Relaxed structures from a DFT study of Ti on Si's site at the Lomer edge dislocation in Si (Fd-3m)

They can include metastable forms and reference structures, such as a clean host or a free molecule. Learned potentials proposed many of the starting structures, and made any amorphous part.

The defect in the dipole's cell (Si559Ti), relaxed in r2SCAN:
560
Lattice="19.118 -19.3038 -1.9265 19.1181 19.3038 1.9234 0 0 15.3992" pbc="T T T"
Si 17.855 -10.222 -0.073
Si 19.197 -17.251 -0.002
Si 21.215 -15.872 -0.002
Si 17.391 -15.84 -0.004
Si 23.497 -11.78 0.022
Si 19.624 -11.743 0.005
Si 15.96 -11.619 -0.025
Si 12.152 -11.542 -0.007
Si 21.584 -10.419 0.044
Si 25.449 -10.382 0.003
Si 10.211 -10.29 -0.003
Si 14.082 -10.278 -0.013
Si 8.272 -6.476 -0.001
Si 12.112 -6.472 -0.002
Si 15.813 -6.307 -0.007
Si 23.362 -6.195 -0.01
Si 27.332 -6.041 -0.004
Si 31.266 -6.036 -0.003
Si 10.19 -5.24 -0.002
Si 6.488 -5.028 -0.001
Si 13.887 -5.019 -0.001
Si 21.335 -4.851 -0.006
Si 25.259 -4.753 -0.009
Si 17.485 -4.731 0.042
Si 33.33 -4.741 -0.003
Si 29.299 -4.575 -0.003
Si 8.998 -1.25 -0.001
Si 11.378 -1.243 0
Si 5.408 -0.77 0
Si 1.537 -0.713 0
Si 14.957 -0.747 0.001
Si 18.839 -0.705 0
Si 22.709 -0.677 -0.006
Si 35.901 -0.667 -0.003
Si 26.661 -0.545 -0.004
Si 31.96 -0.542 -0.003
Si 19.353 -6.144 0.164
Si 18.847 -18.595 1.923
Si 17.578 -14.486 1.924
Si 21.394 -14.504 1.924
Si 23.41 -13.168 1.94
Si 19.529 -13.114 1.925
Si 15.855 -12.958 1.898
Si 10.2 -9.012 1.924
Si 14.059 -9.005 1.92
Si 17.781 -8.994 1.922
Si 21.55 -8.965 1.924
Si 25.446 -8.94 1.923
Si 29.309 -8.927 1.922
Si 8.266 -7.75 1.924
Si 12.132 -7.747 1.923
Si 15.901 -7.616 1.922
Si 23.462 -7.578 1.926
Si 27.369 -7.485 1.923
Si 10.191 -3.996 1.924
Si 6.58 -3.728 1.924
Si 13.8 -3.716 1.925
Si 21.194 -3.453 1.92
Si 25.147 -3.35 1.918
Si 33.458 -3.342 1.922
Si 29.305 -3.112 1.921
Si 8.501 -2.483 1.924
Si 11.875 -2.477 1.925
Si 4.984 -2.103 1.925
Si 15.363 -2.06 1.942
Si 19.186 -2.048 1.925
Si 23.037 -2.034 1.916
Si 35.565 -2.021 1.921
Si 27.047 -1.9 1.919
Si 31.563 -1.893 1.921
Si 7.939 1.888 1.925
Si 12.44 1.902 1.925
Si 3.937 2.015 1.925
Si 16.446 2.026 1.925
Si 20.307 2.056 1.923
Si 24.102 2.095 1.92
Si 34.522 2.103 1.92
Si 27.628 2.479 1.921
Si 31.009 2.487 1.921
Si 10.19 3.112 1.925
Si 6.045 3.333 1.925
Si 14.339 3.345 1.924
Si 18.289 3.439 1.924
Si 22.118 3.461 1.923
Si 25.702 3.718 1.92
Si 32.933 3.735 1.918
Si 29.316 3.996 1.921
Si 8.261 7.479 1.924
Si 12.131 7.484 1.924
Si 16.037 7.571 1.924
Si 19.882 7.564 1.923
Si 23.62 7.623 1.922
Si 27.393 7.749 1.921
Si 10.194 8.925 1.925
Si 14.057 8.935 1.924
Si 17.957 8.956 1.924
Si 21.728 8.983 1.923
Si 25.465 9.009 1.922
Si 23.679 12.99 1.922
Si 16.106 13.136 1.924
Si 19.974 13.107 1.923
Si 18.109 14.496 1.923
Si 21.926 14.484 1.923
Si 19.618 -7.577 1.99
Si 17.34 -3.401 1.962
Si 19.195 -17.252 3.848
Si 21.213 -15.874 3.848
Si 17.387 -15.843 3.847
Si 15.895 -11.682 3.848
Si 19.624 -11.745 3.848
Si 23.469 -11.743 3.848
Si 12.132 -11.554 3.847
Si 21.55 -10.355 3.849
Si 25.445 -10.374 3.848
Si 10.197 -10.294 3.848
Si 14.055 -10.29 3.846
Si 17.78 -10.323 3.85
Si 8.274 -6.476 3.849
Si 12.116 -6.473 3.848
Si 15.822 -6.307 3.848
Si 23.392 -6.17 3.849
Si 27.346 -6.036 3.847
Si 31.271 -6.035 3.847
Si 10.194 -5.241 3.848
Si 6.489 -5.028 3.849
Si 13.895 -5.019 3.848
Si 25.282 -4.741 3.847
Si 33.333 -4.739 3.847
Si 29.308 -4.572 3.847
Si 8.998 -1.251 3.849
Si 11.378 -1.242 3.85
Si 5.409 -0.771 3.85
Si 1.537 -0.713 3.849
Si 22.711 -0.672 3.844
Si 35.901 -0.667 3.846
Si 26.662 -0.546 3.845
Si 31.96 -0.542 3.846
Si 7.544 0.539 3.85
Si 3.602 0.662 3.85
Si 16.776 0.674 3.85
Si 20.654 0.716 3.849
Si 24.524 0.759 3.843
Si 34.095 0.769 3.845
Si 28.124 1.243 3.844
Si 30.508 1.251 3.845
Si 10.192 4.574 3.849
Si 14.217 4.743 3.849
Si 18.112 4.811 3.848
Si 21.932 4.817 3.847
Si 25.613 5.02 3.846
Si 33.041 5.048 3.834
Si 29.325 5.245 3.844
Si 12.155 6.036 3.849
Si 16.109 6.169 3.849
Si 19.978 6.196 3.848
Si 23.686 6.309 3.847
Si 27.398 6.471 3.845
Si 31.247 6.483 3.84
Si 17.954 10.347 3.849
Si 21.724 10.318 3.848
Si 25.46 10.292 3.847
Si 14.055 10.37 3.849
Si 16.035 11.734 3.849
Si 19.879 11.74 3.848
Si 23.614 11.678 3.847
Si 12.127 11.821 3.849
Si 22.115 15.84 3.848
Si 18.288 15.866 3.848
Si 20.306 17.247 3.848
Si 19.523 -6.189 3.878
Si 17.567 -4.806 3.852
Si 21.389 -4.811 3.853
Si 14.951 -0.739 3.862
Si 18.846 -0.703 3.85
Si 12.822 0.558 3.854
Si 6.181 4.719 3.859
Si 8.231 6.032 3.85
Si 18.845 -18.595 5.773
Si 17.577 -14.489 5.773
Si 21.392 -14.502 5.773
Si 19.53 -13.112 5.773
Si 23.395 -13.144 5.772
Si 15.826 -12.995 5.773
Si 10.197 -9.013 5.774
Si 14.053 -9.009 5.773
Si 17.78 -8.985 5.773
Si 21.55 -8.962 5.772
Si 25.446 -8.937 5.772
Si 29.309 -8.926 5.772
Si 8.264 -7.75 5.774
Si 12.128 -7.747 5.773
Si 15.894 -7.619 5.773
Si 19.625 -7.568 5.773
Si 23.466 -7.574 5.772
Si 27.371 -7.484 5.772
Si 10.193 -3.996 5.773
Si 6.58 -3.728 5.774
Si 13.801 -3.718 5.773
Si 17.378 -3.449 5.773
Si 21.21 -3.429 5.773
Si 25.158 -3.341 5.772
Si 33.459 -3.341 5.772
Si 29.309 -3.109 5.772
Si 8.502 -2.485 5.773
Si 11.878 -2.477 5.774
Si 4.985 -2.104 5.774
Si 15.389 -2.086 5.773
Si 19.192 -2.048 5.773
Si 23.052 -2.018 5.773
Si 35.565 -2.02 5.772
Si 27.054 -1.894 5.773
Si 31.564 -1.891 5.772
Si 7.941 1.884 5.778
Si 12.433 1.909 5.774
Si 3.936 2.014 5.775
Si 16.449 2.029 5.773
Si 20.307 2.061 5.773
Si 24.103 2.092 5.772
Si 34.518 2.101 5.771
Si 27.629 2.478 5.77
Si 31.01 2.489 5.766
Si 10.187 3.115 5.774
Si 6.048 3.327 5.78
Si 14.339 3.346 5.774
Si 18.289 3.443 5.773
Si 22.12 3.462 5.773
Si 25.702 3.716 5.772
Si 32.934 3.737 5.761
Si 29.316 3.997 5.769
Si 8.255 7.481 5.774
Si 12.129 7.485 5.774
Si 16.036 7.571 5.774
Si 19.88 7.563 5.773
Si 23.615 7.621 5.772
Si 27.383 7.744 5.772
Si 10.191 8.927 5.774
Si 14.055 8.936 5.774
Si 17.955 8.956 5.774
Si 21.725 8.983 5.773
Si 25.459 9.008 5.772
Si 23.679 12.99 5.772
Si 16.108 13.137 5.774
Si 19.974 13.107 5.773
Si 18.11 14.496 5.773
Si 21.927 14.484 5.773
Si 19.195 -17.252 7.698
Si 21.213 -15.873 7.697
Si 17.387 -15.843 7.698
Si 15.895 -11.682 7.699
Si 19.624 -11.745 7.697
Si 23.469 -11.743 7.696
Si 12.132 -11.554 7.699
Si 21.55 -10.355 7.695
Si 25.445 -10.374 7.696
Si 10.197 -10.293 7.699
Si 14.055 -10.29 7.7
Si 17.78 -10.323 7.696
Si 8.274 -6.476 7.699
Si 12.116 -6.473 7.699
Si 15.822 -6.307 7.698
Si 19.523 -6.189 7.667
Si 23.392 -6.17 7.696
Si 27.346 -6.036 7.697
Si 31.271 -6.034 7.697
Si 10.194 -5.241 7.699
Si 6.489 -5.029 7.699
Si 13.895 -5.019 7.698
Si 17.567 -4.806 7.693
Si 21.389 -4.811 7.692
Si 25.282 -4.741 7.697
Si 33.333 -4.739 7.697
Si 29.308 -4.572 7.697
Si 8.999 -1.256 7.698
Si 11.379 -1.244 7.699
Si 5.409 -0.772 7.699
Si 1.536 -0.713 7.699
Si 14.951 -0.739 7.684
Si 18.846 -0.703 7.696
Si 22.713 -0.671 7.701
Si 35.899 -0.666 7.697
Si 26.666 -0.543 7.7
Si 31.959 -0.54 7.697
Si 7.547 0.533 7.699
Si 12.822 0.557 7.693
Si 3.601 0.661 7.699
Si 16.777 0.674 7.697
Si 20.655 0.717 7.696
Si 24.526 0.76 7.702
Si 34.093 0.769 7.697
Si 28.129 1.248 7.699
Si 30.514 1.259 7.698
Si 10.19 4.575 7.699
Si 6.17 4.733 7.699
Si 14.216 4.743 7.699
Si 18.111 4.811 7.699
Si 21.93 4.817 7.699
Si 25.61 5.018 7.698
Si 33.018 5.024 7.697
Si 29.317 5.24 7.697
Si 8.228 6.034 7.699
Si 12.153 6.037 7.699
Si 16.108 6.17 7.699
Si 19.977 6.196 7.699
Si 23.683 6.309 7.698
Si 27.393 6.469 7.697
Si 31.238 6.475 7.697
Si 17.954 10.347 7.699
Si 21.724 10.318 7.698
Si 25.458 10.291 7.697
Si 14.055 10.371 7.699
Si 16.035 11.734 7.699
Si 19.878 11.74 7.698
Si 23.613 11.678 7.697
Si 12.128 11.821 7.699
Si 22.115 15.84 7.698
Si 18.288 15.867 7.698
Si 20.306 17.248 7.698
Si 18.847 -18.595 9.624
Si 17.579 -14.486 9.622
Si 21.395 -14.504 9.621
Si 23.41 -13.168 9.605
Si 19.53 -13.114 9.62
Si 15.855 -12.958 9.649
Si 10.2 -9.012 9.624
Si 14.059 -9.005 9.626
Si 17.781 -8.994 9.624
Si 21.55 -8.965 9.62
Si 25.446 -8.939 9.622
Si 29.309 -8.927 9.622
Si 8.266 -7.75 9.624
Si 12.132 -7.747 9.624
Si 15.901 -7.616 9.625
Si 19.618 -7.577 9.555
Si 23.462 -7.578 9.618
Si 27.369 -7.485 9.622
Si 10.192 -3.997 9.625
Si 6.58 -3.728 9.624
Si 13.8 -3.717 9.622
Si 21.194 -3.453 9.626
Si 17.34 -3.401 9.583
Si 25.148 -3.349 9.626
Si 33.457 -3.341 9.622
Si 29.305 -3.112 9.623
Si 8.501 -2.485 9.624
Si 11.876 -2.478 9.623
Si 4.984 -2.104 9.624
Si 15.363 -2.06 9.604
Si 19.187 -2.048 9.621
Si 23.037 -2.033 9.629
Si 35.565 -2.02 9.622
Si 27.047 -1.899 9.625
Si 31.562 -1.892 9.623
Si 7.942 1.884 9.62
Si 12.44 1.902 9.622
Si 3.936 2.014 9.623
Si 16.446 2.026 9.622
Si 20.307 2.056 9.623
Si 24.103 2.095 9.626
Si 34.518 2.101 9.622
Si 27.629 2.481 9.624
Si 31.011 2.489 9.629
Si 10.19 3.112 9.622
Si 6.049 3.327 9.617
Si 14.339 3.345 9.623
Si 18.289 3.439 9.623
Si 22.118 3.461 9.624
Si 25.703 3.718 9.625
Si 32.934 3.738 9.633
Si 29.317 3.999 9.626
Si 8.255 7.482 9.624
Si 12.129 7.485 9.624
Si 16.036 7.571 9.624
Si 19.88 7.563 9.623
Si 23.615 7.622 9.623
Si 27.383 7.745 9.622
Si 10.191 8.927 9.623
Si 14.055 8.936 9.624
Si 17.955 8.956 9.624
Si 21.725 8.983 9.623
Si 25.459 9.008 9.623
Si 23.679 12.99 9.623
Si 16.108 13.137 9.624
Si 19.974 13.107 9.623
Si 18.11 14.496 9.623
Si 21.927 14.484 9.623
Si 19.353 -6.144 11.381
Si 19.197 -17.251 11.548
Si 21.215 -15.872 11.547
Si 17.391 -15.84 11.549
Si 23.497 -11.78 11.522
Si 19.624 -11.743 11.54
Si 21.584 -10.419 11.501
Si 25.449 -10.382 11.541
Si 8.272 -6.476 11.55
Si 12.112 -6.472 11.55
Si 27.332 -6.041 11.548
Si 31.266 -6.036 11.547
Si 6.488 -5.028 11.55
Si 13.888 -5.019 11.548
Si 17.485 -4.73 11.503
Si 33.33 -4.74 11.547
Si 29.299 -4.575 11.548
Si 8.998 -1.25 11.548
Si 11.378 -1.244 11.548
Si 5.408 -0.77 11.549
Si 1.537 -0.713 11.549
Si 14.957 -0.747 11.545
Si 18.839 -0.705 11.546
Si 35.9 -0.667 11.547
Si 26.661 -0.545 11.549
Si 31.959 -0.542 11.548
Si 7.544 0.54 11.548
Si 12.827 0.553 11.547
Si 3.602 0.663 11.549
Si 16.775 0.674 11.547
Si 20.651 0.711 11.548
Si 34.095 0.769 11.548
Si 28.124 1.244 11.548
Si 30.508 1.251 11.55
Si 10.193 4.572 11.548
Si 6.181 4.719 11.539
Si 14.217 4.742 11.548
Si 18.112 4.81 11.548
Si 21.931 4.818 11.549
Si 25.615 5.023 11.549
Si 8.232 6.031 11.546
Si 12.155 6.036 11.548
Si 16.109 6.169 11.548
Si 19.978 6.196 11.548
Si 23.686 6.31 11.548
Si 27.399 6.473 11.55
Si 17.954 10.347 11.549
Si 21.724 10.319 11.548
Si 25.46 10.292 11.548
Si 14.055 10.37 11.549
Si 16.035 11.734 11.549
Si 19.879 11.74 11.548
Si 23.614 11.678 11.548
Si 12.127 11.821 11.548
Si 22.115 15.84 11.548
Si 18.287 15.867 11.548
Si 20.305 17.247 11.548
Si 15.96 -11.619 11.572
Si 12.153 -11.542 11.554
Si 10.211 -10.289 11.551
Si 14.082 -10.277 11.56
Si 17.855 -10.222 11.619
Si 15.813 -6.307 11.554
Si 23.362 -6.194 11.554
Si 10.191 -5.241 11.55
Si 21.335 -4.851 11.551
Si 25.26 -4.752 11.552
Si 22.71 -0.676 11.552
Si 24.522 0.757 11.551
Si 33.042 5.048 11.559
Si 29.325 5.246 11.551
Si 31.247 6.483 11.553
Si 18.847 -18.595 13.473
Si 17.584 -14.48 13.472
Si 21.395 -14.502 13.472
Si 23.401 -13.151 13.472
Si 19.538 -13.105 13.472
Si 15.849 -12.964 13.473
Si 21.577 -9.16 13.472
Si 10.233 -9.005 13.474
Si 14.144 -8.975 13.473
Si 25.438 -8.953 13.471
Si 29.306 -8.93 13.472
Si 18.128 -8.734 13.473
Si 8.286 -7.751 13.474
Si 12.182 -7.746 13.474
Si 16.037 -7.615 13.473
Si 23.427 -7.623 13.471
Si 27.361 -7.491 13.472
Ti 20.204 -7.095 13.472
Si 10.189 -3.994 13.473
Si 6.579 -3.727 13.474
Si 13.796 -3.719 13.473
Si 21.178 -3.457 13.472
Si 17.357 -3.43 13.472
Si 25.146 -3.349 13.472
Si 33.457 -3.342 13.472
Si 29.303 -3.112 13.472
Si 8.5 -2.482 13.473
Si 11.874 -2.476 13.474
Si 4.984 -2.103 13.474
Si 15.374 -2.076 13.473
Si 19.18 -2.048 13.473
Si 23.034 -2.043 13.472
Si 35.565 -2.021 13.472
Si 27.045 -1.899 13.472
Si 31.562 -1.893 13.472
Si 7.939 1.888 13.473
Si 12.44 1.902 13.473
Si 3.937 2.015 13.473
Si 16.447 2.026 13.473
Si 20.306 2.056 13.473
Si 24.103 2.096 13.473
Si 34.522 2.103 13.472
Si 27.628 2.48 13.472
Si 31.009 2.487 13.474
Si 10.19 3.112 13.473
Si 6.045 3.333 13.472
Si 14.339 3.345 13.473
Si 18.289 3.44 13.473
Si 22.117 3.46 13.473
Si 25.702 3.719 13.473
Si 32.933 3.735 13.475
Si 29.316 3.996 13.473
Si 8.261 7.478 13.473
Si 12.131 7.483 13.473
Si 16.038 7.571 13.473
Si 19.882 7.563 13.473
Si 23.619 7.623 13.473
Si 27.393 7.75 13.474
Si 10.194 8.925 13.473
Si 14.057 8.935 13.473
Si 17.956 8.956 13.473
Si 21.728 8.983 13.473
Si 25.465 9.009 13.473
Si 23.679 12.99 13.473
Si 16.106 13.137 13.474
Si 19.973 13.107 13.473
Si 18.108 14.496 13.473
Si 21.926 14.484 13.473
Si 7.544 0.54 15.399
Si 12.827 0.554 15.399
Si 3.602 0.663 15.399
Si 16.775 0.674 15.398
Si 20.651 0.711 15.397
Si 24.522 0.757 15.394
Si 34.096 0.769 15.396
Si 28.124 1.244 15.396
Si 30.508 1.251 15.397
Si 10.193 4.572 15.398
Si 6.173 4.729 15.398
Si 14.217 4.742 15.398
Si 18.112 4.81 15.398
Si 21.931 4.817 15.397
Si 25.613 5.023 15.397
Si 33.037 5.044 15.396
Si 29.323 5.244 15.397
Si 8.231 6.032 15.398
Si 12.155 6.036 15.398
Si 16.109 6.169 15.398
Si 19.978 6.196 15.398
Si 23.685 6.31 15.397
Si 27.398 6.472 15.397
Si 31.244 6.479 15.396
Si 17.956 10.347 15.398
Si 21.73 10.319 15.397
Si 25.473 10.294 15.397
Si 14.054 10.37 15.398
Si 16.036 11.734 15.398
Si 19.882 11.739 15.398
Si 23.623 11.677 15.397
Si 12.124 11.82 15.398
Si 22.114 15.841 15.398
Si 18.287 15.866 15.398
Si 20.305 17.248 15.398
